Relaxed structures: P4/nmm SnO(001) on Pnma MoO3(100)

1 cell of SnO(001) on 1 of MoO3(100), with [010] along [010]; the film is strained by +2.8% and −2.9% in the plane and +0.7% along its normal. The learned potential PET-MAD placed the film on the substrate, for up to three pairs of terminations. DFT then relaxed up to 6 Å on each side of the interface, with the rest of the substrate held and the rest of the film rigid, and the same atoms of each slab alone.

The interface (6 Mo, 28 O and 10 Sn atoms), relaxed in r2SCAN+rVV10:
44
Lattice="3.6869 0 0 0 3.9015 0 0 0 57.6" pbc="T T F"
O 0.919 0.112 7.09
Mo 0.919 0.282 8.747
O 0.918 2.015 8.963
O 2.762 3.886 9.287
O 0.917 0.001 11.124
O 2.76 1.88 11.424
Mo 2.764 3.609 11.652
O 2.765 3.767 13.317
O 0.922 1.817 13.912
Mo 0.922 1.651 15.578
O 0.922 3.819 15.8
O 2.765 1.95 16.108
O 0.922 1.951 17.929
O 2.765 0.082 18.237
Mo 2.765 2.25 18.459
O 2.765 2.085 20.125
O 0.922 0.134 20.72
Mo 0.925 0.298 22.383
O 0.926 2.031 22.602
O 2.769 0.013 22.929
O 0.928 3.874 24.731
O 2.771 1.888 25.103
Mo 2.772 3.657 25.266
O 2.775 3.799 26.962
Sn 0.939 1.806 28.544
O 0.942 3.762 29.707
O 2.782 1.81 29.806
Sn 2.785 3.76 30.842
Sn 0.944 1.808 33.317
O 0.943 3.758 34.422
O 2.787 1.808 34.518
Sn 2.786 3.758 35.623
Sn 0.944 1.808 38.119
O 0.943 3.758 39.224
O 2.787 1.808 39.32
Sn 2.786 3.758 40.425
Sn 0.944 1.808 42.921
O 0.943 3.758 44.026
O 2.787 1.808 44.122
Sn 2.786 3.758 45.227
Sn 0.939 1.811 47.843
O 0.941 3.762 48.944
O 2.781 1.813 49.05
Sn 2.785 3.762 50.159

The strained slab of P4/nmm SnO(001) alone (10 O and 10 Sn atoms), relaxed in r2SCAN+rVV10:
20
Lattice="3.6869 0 0 0 3.9015 0 0 0 35.84" pbc="T T F"
Sn 0.898 1.768 7.084
O 0.899 3.719 8.191
O 2.742 1.768 8.296
Sn 2.742 3.719 9.397
Sn 0.903 1.764 11.988
O 0.903 3.713 13.093
O 2.747 1.764 13.189
Sn 2.746 3.714 14.294
Sn 0.903 1.764 16.79
O 0.903 3.713 17.895
O 2.747 1.764 17.991
Sn 2.746 3.714 19.096
Sn 0.903 1.764 21.593
O 0.903 3.713 22.698
O 2.747 1.764 22.793
Sn 2.746 3.714 23.898
Sn 0.898 1.767 26.514
O 0.901 3.718 27.615
O 2.741 1.768 27.721
Sn 2.745 3.717 28.831
